Relaxed point defects in ZnHfN2 (P3m1)

Each is one defect in a periodic cell, named by the atoms that it adds and removes. Nearby atoms may have rearranged, and its site needn't be the most stable one. Unless it was free, the lattice is the bulk crystal's, which may come from another functional.

One N vacancy (Hf18N35Zn18, charge +3), loosely relaxed in r2SCAN+rVV10:
71
Lattice="9.7135 0 0 4.8567 8.4121 0 0 0 10.533" pbc="T T T"
Zn 9.715 5.609 0.001
N 9.712 3.743 1.04
N 8.098 6.541 1.041
N 11.333 6.547 1.032
N 1.594 0.923 1.073
N 4.861 0.933 1.059
N 8.132 0.919 1.073
N 3.237 3.746 1.06
N 6.48 3.745 1.059
N 4.859 6.589 1.07
Hf 6.623 7.388 2.15
Hf 9.713 2.042 2.154
Hf 12.793 7.383 2.155
Hf 3.224 1.864 2.404
Hf 6.472 1.866 2.405
Hf 4.85 4.675 2.4
Hf 8.074 4.663 2.463
Hf 11.341 4.66 2.459
Hf 9.705 7.492 2.457
N 4.855 2.806 3.347
N 8.143 2.775 3.331
N 11.286 2.774 3.335
N 6.473 5.666 3.331
N 12.953 5.663 3.333
N 8.043 8.391 3.332
N 11.38 8.39 3.332
N 9.716 5.611 3.362
Zn 4.862 2.808 5.273
Zn 8.127 2.815 5.273
Zn 11.312 2.815 5.274
Zn 6.502 5.627 5.273
Zn 9.719 5.61 5.298
Zn 12.933 5.624 5.273
Zn 8.097 8.385 5.273
Zn 11.338 8.383 5.272
Zn 0.007 0 5.496
N 1.617 0.937 6.261
N 4.865 0.934 6.289
N 8.116 0.934 6.253
N 3.241 3.747 6.288
N 6.491 3.749 6.284
N 9.723 3.746 6.313
N 11.342 6.549 6.312
N 4.865 6.558 6.261
N 8.103 6.551 6.312
Hf 3.238 1.866 7.595
Hf 6.454 1.866 7.595
Hf 4.846 4.652 7.599
Hf 8.089 4.664 7.623
Hf 11.314 4.669 7.625
Hf 9.703 7.457 7.627
Hf 9.705 1.883 7.684
Hf 6.486 7.456 7.683
Hf 12.924 7.456 7.679
N 0 -0.001 8.602
N 3.24 0.011 8.601
N 6.474 0.013 8.599
N 1.63 2.799 8.603
N 4.86 2.802 8.599
N 8.084 2.8 8.602
N 3.248 5.598 8.601
N 6.468 5.598 8.601
N 9.714 5.606 8.625
Zn 0.001 -0.001 10.507
Zn 3.315 0.066 10.498
Zn 6.412 0.072 10.498
Zn 1.716 2.827 10.5
Zn 4.857 2.799 10.53
Zn 7.991 2.821 10.5
Zn 3.27 5.513 10.499
Zn 6.447 5.506 10.498

One N vacancy (Hf18N35Zn18, charge -1), loosely relaxed in r2SCAN+rVV10:
71
Lattice="9.7135 0 0 4.8567 8.4121 0 0 0 10.533" pbc="T T T"
Zn 0.279 0.1 0.038
Zn 8.119 2.815 0.006
Zn 6.502 5.616 0.009
Zn 11.231 2.643 0.095
Zn 7.842 8.367 0.064
N 4.853 0.935 0.995
N 8.143 0.941 1.025
N 6.471 3.73 1.027
N 3.271 3.786 1.009
N 9.67 3.848 1.036
N 8.162 6.457 1.048
N 11.363 6.568 1.014
N 4.875 6.539 1.053
Hf 3.201 1.86 2.282
Hf 11.315 4.653 2.326
Hf 9.685 7.463 2.327
Hf 12.951 7.471 2.332
Hf 6.447 1.863 2.353
Hf 9.66 1.906 2.372
Hf 4.824 4.644 2.356
Hf 8.105 4.667 2.359
Hf 6.468 7.387 2.393
N 0.042 0.023 3.296
N 3.217 0.005 3.313
N 1.615 2.796 3.33
N 4.807 2.759 3.322
N 8.066 2.789 3.348
N 9.731 5.617 3.348
N 12.945 5.613 3.333
N 11.335 8.409 3.322
N 6.463 5.57 3.36
Zn 0.034 0.016 5.244
Zn 3.237 0.006 5.25
Zn 1.627 2.808 5.262
Zn 4.846 2.787 5.255
Zn 8.105 2.797 5.271
Zn 6.485 5.611 5.278
Zn 9.735 5.616 5.268
Zn 12.95 5.612 5.26
Zn 11.341 8.406 5.251
N 1.633 0.947 6.315
N 4.862 0.939 6.298
N 8.117 0.94 6.298
N 3.248 3.744 6.304
N 6.483 3.74 6.284
N 9.722 3.746 6.308
N 4.874 6.561 6.297
N 8.104 6.552 6.304
N 11.349 6.555 6.305
Hf 6.466 1.867 7.625
Hf 4.851 4.663 7.622
Hf 8.093 4.665 7.628
Hf 11.331 4.661 7.648
Hf 9.704 7.479 7.639
Hf 12.954 7.475 7.633
Hf 3.221 1.857 7.66
Hf 9.713 1.868 7.659
Hf 6.473 7.471 7.664
N 0.004 0.006 8.626
N 6.484 0.008 8.596
N 1.626 2.814 8.645
N 4.865 2.809 8.596
N 8.09 2.808 8.603
N 3.251 5.612 8.599
N 6.479 5.6 8.604
N 9.714 5.611 8.593
N 8.107 8.411 8.634
Zn 6.49 0.023 10.528
Zn 4.854 2.803 10.523
Zn 3.269 5.619 10.529
Zn 9.74 5.623 10.521

One N vacancy (Hf18N35Zn18, charge -3), loosely relaxed in r2SCAN+rVV10:
71
Lattice="9.7135 0 0 4.8567 8.4121 0 0 0 10.533" pbc="T T T"
Zn 1.467 2.286 0.044
Zn 8.208 2.784 0.012
Zn 4.849 2.869 0.014
Zn 6.498 5.613 0.016
Zn 3.005 0.108 0.079
N 4.869 0.981 1.033
N 6.494 3.766 1.047
N 3.41 3.949 1.035
N 9.61 3.932 1.047
N 8.132 6.546 1.03
N 4.888 6.63 1.016
N 11.346 6.59 0.993
N 7.957 0.931 1.061
Hf 11.347 4.596 2.188
Hf 3.241 1.892 2.288
Hf 9.717 1.924 2.282
Hf 6.455 7.402 2.342
Hf 12.935 7.5 2.317
Hf 6.479 1.871 2.361
Hf 4.829 4.657 2.419
Hf 8.118 4.669 2.399
Hf 9.685 7.469 2.354
N 0.043 0.047 3.271
N 3.222 0.034 3.316
N 6.47 0.004 3.35
N 1.622 2.807 3.339
N 9.754 5.63 3.337
N 12.924 5.642 3.322
N 4.852 2.821 3.361
N 8.105 2.805 3.353
N 6.498 5.648 3.374
Zn 0.026 0.041 5.217
Zn 3.238 5.585 5.233
Zn 9.747 5.597 5.249
Zn 8.095 8.409 5.242
Zn 1.607 2.774 5.262
Zn 4.853 2.773 5.272
Zn 8.156 2.756 5.274
Zn 6.484 5.581 5.276
Zn 11.323 8.379 5.26
N 1.629 0.928 6.33
N 4.859 0.922 6.303
N 8.115 0.922 6.307
N 3.252 3.726 6.314
N 6.491 3.722 6.287
N 9.731 3.714 6.339
N 4.869 6.53 6.269
N 8.113 6.534 6.298
N 11.34 6.521 6.293
Hf 6.474 1.84 7.614
Hf 4.845 4.642 7.631
Hf 8.095 4.64 7.615
Hf 11.332 4.629 7.643
Hf 6.459 7.44 7.619
Hf 12.942 7.45 7.588
Hf 3.233 1.835 7.671
Hf 9.696 7.45 7.653
Hf 9.721 1.836 7.814
N 1.676 2.807 8.644
N 4.879 2.79 8.603
N 8.051 2.807 8.608
N 3.249 5.597 8.584
N 6.481 5.58 8.596
N 9.713 5.59 8.594
N 4.843 8.303 8.578
N 8.099 8.37 8.627
N 11.335 8.395 8.587
Zn 6.404 0.039 10.526
Zn 9.792 0.232 10.523
Zn 3.314 5.69 10.516
Zn 9.699 5.674 10.523

One N vacancy (Hf18N35Zn18, charge -2, atomic moments summing to 0.7 μB), loosely relaxed in r2SCAN+rVV10:
71
Lattice="9.7135 0 0 4.8567 8.4121 0 0 0 10.533" pbc="T T T"
Zn 4.838 2.796 0.005
Zn 8.118 2.825 0.015
Zn 6.504 5.621 0.015
Zn 0.273 0.13 0.054
Zn 2.982 0.09 0.054
Zn 1.577 2.524 0.071
N 4.948 0.937 1.023
N 8.095 0.952 1.044
N 6.473 3.741 1.03
N 3.293 3.835 1.024
N 9.658 3.852 1.037
N 4.86 6.536 1.044
N 8.158 6.463 1.041
N 11.358 6.565 1.004
Hf 3.206 1.857 2.253
Hf 11.319 4.64 2.295
Hf 9.685 7.478 2.297
Hf 12.95 7.472 2.334
Hf 6.441 1.858 2.366
Hf 9.644 1.903 2.355
Hf 4.828 4.648 2.368
Hf 8.105 4.676 2.385
Hf 6.469 7.391 2.356
N 0.033 0.021 3.299
N 3.211 0.009 3.297
N 1.615 2.789 3.31
N 4.82 2.783 3.328
N 9.739 5.625 3.34
N 12.936 5.62 3.337
N 11.334 8.4 3.335
N 8.068 2.806 3.363
N 6.462 5.59 3.365
Zn 0.03 0.01 5.236
Zn 3.234 0.009 5.231
Zn 1.629 2.796 5.241
Zn 4.839 2.784 5.252
Zn 8.108 2.792 5.275
Zn 6.482 5.61 5.276
Zn 9.734 5.613 5.256
Zn 12.945 5.61 5.253
Zn 11.337 8.399 5.252
N 1.631 0.944 6.312
N 4.859 0.938 6.299
N 8.114 0.936 6.302
N 3.244 3.741 6.307
N 6.48 3.737 6.295
N 9.723 3.74 6.306
N 11.346 6.548 6.303
N 4.869 6.557 6.301
N 8.104 6.552 6.3
Hf 6.466 1.858 7.624
Hf 4.845 4.661 7.622
Hf 8.09 4.664 7.623
Hf 11.325 4.658 7.642
Hf 9.703 7.473 7.635
Hf 12.948 7.474 7.634
Hf 3.223 1.855 7.672
Hf 9.706 1.861 7.666
Hf 6.469 7.466 7.663
N 6.481 0.001 8.594
N 4.869 2.807 8.599
N 8.084 2.808 8.604
N 11.329 2.814 8.625
N 3.246 5.609 8.594
N 6.477 5.595 8.603
N 9.71 5.607 8.589
N 4.854 8.405 8.624
N 8.108 8.398 8.615
Zn 6.513 0.027 10.53
Zn 3.273 5.63 10.53
Zn 9.721 5.618 10.521

One N vacancy (Hf18N35Zn18, atomic moments summing to 0.7 μB), relaxed in r2SCAN+rVV10:
71
Lattice="9.7135 0 0 4.8567 8.4121 0 0 0 10.533" pbc="T T T"
Zn 0.175 0.06 0.031
Zn 7.923 8.41 0.041
Zn 1.564 2.68 0.059
N 4.843 0.936 1.009
N 8.13 0.941 1.023
N 3.249 3.748 1.02
N 6.478 3.736 1.028
N 9.696 3.787 1.041
N 4.871 6.544 1.04
N 8.125 6.504 1.047
N 11.35 6.557 1.025
Hf 6.468 1.866 2.346
Hf 4.845 4.665 2.345
Hf 8.105 4.675 2.34
Hf 11.323 4.667 2.349
Hf 9.701 7.472 2.342
Hf 12.953 7.477 2.345
Hf 3.279 1.897 2.364
Hf 9.651 1.916 2.403
Hf 6.478 7.383 2.413
N 0.039 0.021 3.299
N 3.217 0.016 3.307
N 6.481 0.005 3.323
N 1.625 2.788 3.317
N 4.847 2.79 3.34
N 8.068 2.802 3.35
N 3.244 5.612 3.328
N 9.723 5.616 3.339
N 6.466 5.573 3.356
Zn 0.021 0.009 5.251
Zn 3.236 0.005 5.254
Zn 1.626 2.801 5.26
Zn 4.856 2.796 5.276
Zn 8.102 2.801 5.279
Zn 3.24 5.611 5.261
Zn 6.483 5.607 5.282
Zn 9.728 5.612 5.268
Zn 11.34 8.406 5.258
N 1.631 0.945 6.303
N 4.862 0.937 6.295
N 8.112 0.938 6.294
N 3.243 3.744 6.298
N 6.484 3.741 6.29
N 9.727 3.743 6.299
N 4.868 6.556 6.294
N 8.104 6.553 6.296
N 11.346 6.551 6.301
Hf 3.224 1.858 7.649
Hf 6.467 1.859 7.627
Hf 9.709 1.858 7.647
Hf 4.846 4.664 7.626
Hf 8.091 4.666 7.629
Hf 11.325 4.662 7.641
Hf 6.468 7.471 7.644
Hf 9.703 7.472 7.636
Hf 12.947 7.471 7.633
N 0.004 0 8.622
N 6.479 0.002 8.598
N 1.621 2.806 8.632
N 4.863 2.806 8.595
N 8.093 2.806 8.599
N 3.244 5.609 8.6
N 6.478 5.604 8.6
N 9.713 5.608 8.601
N 8.099 8.41 8.623
Zn 6.479 0.004 10.525
Zn 4.853 2.797 10.519
Zn 8.109 2.8 10.527
Zn 3.244 5.609 10.526
Zn 6.485 5.611 10.529
Zn 9.726 5.613 10.526

One N vacancy (Hf18N35Zn18, charge +2, atomic moments summing to 0.5 μB), loosely relaxed in r2SCAN+rVV10:
71
Lattice="9.7135 0 0 4.8567 8.4121 0 0 0 10.533" pbc="T T T"
N 4.843 0.939 1.036
N 8.12 0.941 1.039
N 3.236 3.725 1.03
N 6.483 3.745 1.037
N 9.727 3.723 1.046
N 11.342 6.546 1.05
N 4.879 6.561 1.038
N 8.083 6.561 1.048
Hf 6.469 1.867 2.337
Hf 4.843 4.669 2.333
Hf 8.101 4.674 2.322
Hf 3.311 1.918 2.43
Hf 9.635 1.915 2.43
Hf 11.329 4.671 2.406
Hf 6.473 7.382 2.428
Hf 9.712 7.463 2.404
Hf 12.942 7.462 2.406
N 0.027 0.017 3.311
N 3.215 0.02 3.309
N 6.478 0.015 3.332
N 1.621 2.773 3.313
N 4.867 2.809 3.348
N 8.08 2.808 3.346
N 3.251 5.599 3.339
N 6.472 5.59 3.345
N 9.707 5.599 3.338
Zn 0.015 0.007 5.265
Zn 3.231 0.008 5.266
Zn 6.482 0.014 5.267
Zn 1.622 2.79 5.268
Zn 4.871 2.812 5.291
Zn 8.091 2.809 5.289
Zn 3.253 5.602 5.273
Zn 6.477 5.601 5.288
Zn 9.704 5.601 5.272
N 1.626 0.94 6.301
N 4.865 0.942 6.288
N 8.103 0.942 6.285
N 3.244 3.743 6.292
N 6.484 3.746 6.29
N 9.722 3.743 6.29
N 4.864 6.551 6.288
N 8.098 6.55 6.288
N 11.339 6.552 6.285
Hf 3.232 1.86 7.63
Hf 6.471 1.862 7.633
Hf 9.694 1.855 7.63
Hf 4.851 4.665 7.635
Hf 8.08 4.662 7.637
Hf 11.321 4.675 7.603
Hf 6.463 7.465 7.629
Hf 9.709 7.466 7.605
Hf 12.938 7.468 7.604
N 6.475 0 8.604
N 4.858 2.802 8.599
N 8.096 2.804 8.604
N 11.329 2.806 8.596
N 3.239 5.611 8.601
N 6.476 5.609 8.601
N 9.712 5.609 8.603
N 4.854 8.408 8.608
N 8.093 8.408 8.603
Zn 4.867 2.8 10.512
Zn 8.097 2.796 10.516
Zn 11.345 3.045 10.471
Zn 6.477 5.605 10.512
Zn 9.748 5.625 10.521
Zn 12.937 5.623 10.521
Zn 8.312 8.297 10.477
Zn 14.374 8.298 10.485
Zn 11.338 8.386 10.525

One N vacancy (Hf36N71Zn36, charge +1), relaxed in r2SCAN+rVV10:
143
Lattice="9.7135 -5.6081 -5.2665 0 11.2161 -5.2665 9.7135 5.6081 5.2665" pbc="T T T"
N 9.739 3.766 -9.496
N 8.13 6.55 -9.499
Hf 9.696 1.833 -8.179
Hf 8.102 4.676 -8.171
Hf 6.437 7.48 -8.179
Hf 11.332 4.568 -8.107
Hf 9.623 7.529 -8.106
Hf 13.041 7.529 -8.105
N 9.71 -0.006 -7.193
N 8.102 2.804 -7.199
N 11.332 2.774 -7.175
N 6.48 5.613 -7.2
N 9.739 5.622 -7.221
N 12.926 5.622 -7.22
N 4.849 8.41 -7.193
N 8.069 8.426 -7.175
N 11.332 8.382 -7.22
N 14.597 8.426 -7.174
Zn 8.1 -2.809 -5.266
Zn 9.721 -0.022 -5.266
Zn 8.096 2.794 -5.268
Zn 6.469 5.61 -5.269
Zn 9.724 5.611 -5.277
Zn 12.941 5.609 -5.276
Zn 1.621 8.413 -5.265
Zn 4.841 8.428 -5.265
Zn 11.33 8.399 -5.276
Zn 11.332 2.782 -5.244
Zn 8.075 8.421 -5.244
Zn 14.588 8.42 -5.243
N 6.472 -1.868 -4.234
N 9.725 -1.905 -4.229
N 12.944 -1.903 -4.228
N 4.85 0.932 -4.23
N 8.094 0.92 -4.236
N 11.333 0.918 -4.237
N 14.571 0.921 -4.235
N 3.233 3.735 -4.23
N 6.47 3.736 -4.239
N 9.712 3.736 -4.242
N 12.952 3.736 -4.242
N 16.194 3.735 -4.239
N 1.619 6.539 -4.234
N 8.091 6.543 -4.242
N 11.332 6.542 -4.237
N 14.573 6.542 -4.242
N 17.819 6.549 -4.236
N 4.845 6.55 -4.236
N 9.712 9.348 -4.242
N 12.952 9.348 -4.242
N 3.213 9.375 -4.229
N 6.461 9.356 -4.237
N 16.203 9.355 -4.237
N 4.824 12.161 -4.23
N 8.083 12.157 -4.235
N 11.332 12.156 -4.239
N 14.582 12.157 -4.237
Hf 4.846 -0.93 -2.894
Hf 8.071 -0.904 -2.913
Hf 11.331 -0.946 -2.908
Hf 14.592 -0.903 -2.912
Hf 3.236 1.867 -2.891
Hf 6.47 1.877 -2.902
Hf 9.715 1.865 -2.896
Hf 12.948 1.866 -2.896
Hf 16.194 1.878 -2.902
Hf 1.619 4.659 -2.895
Hf 4.862 4.663 -2.902
Hf 8.097 4.673 -2.911
Hf 11.331 4.672 -2.905
Hf 14.566 4.673 -2.91
Hf 17.801 4.662 -2.903
Hf 3.254 7.44 -2.911
Hf 6.474 7.478 -2.897
Hf 9.712 7.475 -2.906
Hf 12.95 7.475 -2.905
Hf 16.189 7.478 -2.897
Hf 4.847 10.284 -2.907
Hf 8.092 10.278 -2.896
Hf 11.332 10.276 -2.909
Hf 14.572 10.278 -2.896
Hf 6.515 13.088 -2.911
Hf 9.726 13.083 -2.903
Hf 12.939 13.082 -2.904
N 3.235 0 -1.909
N 6.473 0.005 -1.925
N 9.71 -0.009 -1.933
N 12.954 -0.008 -1.933
N 16.193 0.005 -1.926
N 1.618 2.8 -1.911
N 4.86 2.805 -1.925
N 8.096 2.804 -1.933
N 11.332 2.802 -1.929
N 14.568 2.804 -1.933
N 17.805 2.805 -1.926
N 3.241 5.602 -1.925
N 6.477 5.608 -1.934
N 9.713 5.607 -1.932
N 12.95 5.607 -1.931
N 16.187 5.608 -1.934
N 4.849 8.413 -1.933
N 8.093 8.411 -1.929
N 11.332 8.41 -1.932
N 14.571 8.411 -1.929
N 6.471 11.222 -1.933
N 9.713 11.213 -1.933
N 12.951 11.213 -1.933
N 8.102 14.02 -1.925
N 11.333 14.016 -1.925
Zn 0.079 0.046 0.025
Zn 6.455 0.004 0.002
Zn 9.705 -0.001 -0.002
Zn 12.959 0 -0.002
Zn 16.209 0.002 0.002
Zn 3.149 0.064 0.03
Zn 1.628 2.695 0.028
Zn 4.864 2.804 0.001
Zn 8.104 2.819 -0.004
Zn 11.334 2.816 0.001
Zn 14.564 2.822 -0.005
Zn 3.233 5.587 0.002
Zn 6.497 5.604 -0.005
Zn 9.726 5.609 -0.002
Zn 12.944 5.61 -0.001
Zn 16.169 5.601 -0.005
Zn 4.856 8.403 -0.002
Zn 8.109 8.402 0.001
Zn 11.335 8.4 -0.002
Zn 14.559 8.403 0.001
Zn 6.482 11.216 -0.002
Zn 9.728 11.2 -0.005
Zn 12.939 11.2 -0.005
Zn 8.109 14.033 0.002
N 6.482 3.742 1.032
N 9.716 3.744 1.035
N 12.95 3.746 1.036
N 8.102 6.54 1.035
N 11.333 6.543 1.04
N 9.72 9.342 1.036
Hf 8.105 4.679 2.37
Hf 11.332 4.673 2.375
Hf 9.714 7.475 2.374
N 9.717 5.609 3.355
